Relaxed crystal structures

SmBO3 (Pnma), relaxed in PBE:
{"group": "Pnma", "cell": {"a": 5.728, "b": 5.046, "c": 8.021}, "sites": [["Sm", "4c", 0.7586, 0.25, 0.4145], ["B", "4c", 0.9207, 0.25, 0.7635], ["O", "4c", 0.9056, 0.25, 0.9341], ["O", "8d", 0.9153, 0.4858, 0.6762]]}

Lu4B2O9 (P1), relaxed in PBE:
{"group": "P1", "cell": {"a": 3.601, "b": 6.442, "c": 7.98, "alpha": 89.84, "beta": 89.12, "gamma": 89.56}, "sites": [["Lu", "1a", 0, 0.333, 0.312], ["Lu", "1a", 0.5032, 0.8164, 0.3056], ["Lu", "1a", -0.0103, 0.655, 0.6743], ["Lu", "1a", 0.4913, 0.1517, 0.6596], ["O", "1a", -0.0082, 0.3235, 0.596], ["O", "1a", 0.4926, 0.8235, 0.5978], ["O", "1a", 0.0014, 0.6509, 0.3938], ["O", "1a", 0.5014, 0.152, 0.3758], ["O", "1a", 0.9938, 0.9273, 0.1334], ["O", "1a", 0.9936, 0.9904, 0.8315], ["O", "1a", 0.5225, 0.5118, 0.1463], ["O", "1a", 0.4871, 0.4869, 0.8391], ["O", "1a", 0.1733, 0.251, 0.0308], ["B", "1a", 0.0491, 0.0449, -0.0059], ["B", "1a", 0.4097, 0.4264, -0.0008]]}

Lu3O3(BO3) (P21/m), relaxed in PBE:
{"group": "P2_1/m", "cell": {"a": 8.948, "b": 3.542, "c": 8.621, "beta": 107.39}, "sites": [["Lu", "2e", 0.1171, 0.75, 0.1856], ["Lu", "2e", 0.8204, 0.75, 0.4579], ["Lu", "2e", 0.4736, 0.25, 0.2429], ["B", "2e", 0.7736, 0.25, 0.0971], ["O", "2e", 0.9296, 0.25, 0.0922], ["O", "2e", 0.6588, 0.25, 0.9462], ["O", "2e", 0.7411, 0.25, 0.2425], ["O", "2e", 0.2466, 0.25, 0.2901], ["O", "2e", 0.0612, 0.75, 0.4113], ["O", "2e", 0.5667, 0.75, 0.3698]]}

Ho4B2O9 (P1), relaxed in PBE:
{"group": "P1", "cell": {"a": 3.674, "b": 6.5, "c": 7.989, "alpha": 90.26, "beta": 89.02, "gamma": 89.4}, "sites": [["Ho", "1a", 0, 0.333, 0.311], ["Ho", "1a", 0.5031, 0.8207, 0.3073], ["Ho", "1a", 0.9879, 0.6614, 0.6758], ["Ho", "1a", 0.4893, 0.159, 0.6639], ["O", "1a", 0.9901, 0.328, 0.5976], ["O", "1a", 0.4907, 0.8287, 0.5978], ["O", "1a", 0.0014, 0.6551, 0.3929], ["O", "1a", 0.5009, 0.1581, 0.3794], ["O", "1a", 0.992, 0.9455, 0.1382], ["O", "1a", 0.9869, 0.9928, 0.8344], ["O", "1a", 0.5257, 0.5143, 0.1456], ["O", "1a", 0.4885, 0.4957, 0.8389], ["O", "1a", 0.1896, 0.2553, 0.0242], ["B", "1a", 0.0506, 0.0526, 0.9948], ["B", "1a", 0.4158, 0.4317, 0.9976]]}

Lu3O3(BO3) (Cmc21), relaxed in PBE:
{"group": "Cmc2_1", "cell": {"a": 8.607, "b": 10.782, "c": 5.085}, "sites": [["Lu", "4a", 0, 0.1037, 0.25], ["Lu", "8b", 0.3093, 0.1086, 0.6992], ["B", "4a", 0, 0.3062, 0.6481], ["O", "8b", 0.1608, 0.0158, -0.0286], ["O", "8b", 0.14, 0.2438, 0.5215], ["O", "4a", 0, 0.2958, 0.9439], ["O", "4a", 0, 0.4377, 0.541]]}

Lu3O3(BO3) (C2/m), relaxed in PBE:
{"group": "C2/m", "cell": {"a": 6.186, "b": 11.18, "c": 8.098, "beta": 107.3}, "sites": [["Lu", "4i", 0.4036, 0, 0.1931], ["Lu", "8j", 0.8993, 0.158, 0.1879], ["B", "4i", 0.7633, 0, 0.4723], ["O", "4i", 0.7161, 0, 0.0845], ["O", "8j", 0.2187, 0.1747, 0.1285], ["O", "8j", 0.7014, 0.1073, 0.3824], ["O", "4i", 0.8661, 0, 0.6505]]}

Lu3O3(BO3) (P-1), relaxed in PBE:
{"group": "P-1", "cell": {"a": 6.123, "b": 6.432, "c": 8.402, "alpha": 93.06, "beta": 105.53, "gamma": 56.22}, "sites": [["Lu", "2i", 0.4103, -0.0115, 0.181], ["Lu", "2i", 0.7505, 0.2863, 0.1636], ["Lu", "2i", 0.1232, 0.6319, 0.2616], ["O", "2i", 0.7455, -0.045, 0.0937], ["O", "2i", 0.0472, 0.3591, 0.1665], ["O", "2i", 0.3773, 0.6595, 0.1202], ["B", "2i", 0.7362, 0.0328, 0.4717], ["O", "2i", 0.5613, 0.2566, 0.3606], ["O", "2i", 0.8002, 0.8076, 0.4096], ["O", "2i", 0.8331, 0.0447, 0.6384]]}

Ho4B2O9 (C2), relaxed in PBE:
{"group": "C2", "cell": {"a": 13.098, "b": 3.638, "c": 9.87, "beta": 124.78}, "sites": [["Ho", "4c", 0.1137, 0, 0.441], ["Ho", "4c", 0.1941, 0.4927, 0.7919], ["B", "4c", 0.0512, 0.5638, 0.9257], ["O", "2a", 0, 0.742, 0], ["O", "4c", 0.0136, 0.509, 0.2406], ["O", "4c", 0.0948, 0.9955, 0.6584], ["O", "4c", 0.1763, 0.4798, 0.0254], ["O", "4c", 0.2237, 0.5001, 0.5906]]}

DyBO3 (P212121), relaxed in PBE:
{"group": "P2_12_12_1", "cell": {"a": 4.098, "b": 4.699, "c": 10.835}, "sites": [["Dy", "4a", 0.2649, 0.1733, 0.8654], ["B", "4a", 0.675, 0.3075, 0.4288], ["O", "4a", 0.8156, 0.2081, 0.5506], ["O", "4a", 0.747, 0.613, 0.414], ["O", "4a", 0.7548, 0.1314, 0.3217]]}

Lu3O3(BO3) (P63/m), relaxed in PBE:
{"group": "P6_3/m", "cell": {"a": 9.624, "c": 3.489}, "sites": [["Lu", "6h", 0.3572, 0.0375, 0.25], ["B", "2c", "1/3", "2/3", 0.25], ["O", "6h", 0.389, 0.5568, 0.25], ["O", "6h", 0.3114, 0.228, 0.25]]}

LuHfBO5 (C2/c), relaxed in PBE:
{"group": "C2/c", "cell": {"a": 6.376, "b": 8.531, "c": 7.176, "beta": 111.35}, "sites": [["Lu", "4e", 0, 0.1505, 0.25], ["Hf", "4b", 0, 0.5, 0], ["B", "4e", 0, 0.1809, 0.75], ["O", "4e", 0, 0.3985, 0.25], ["O", "8f", 0.1583, 0.0714, 0.905], ["O", "8f", 0.3833, 0.2169, 0.3539]]}
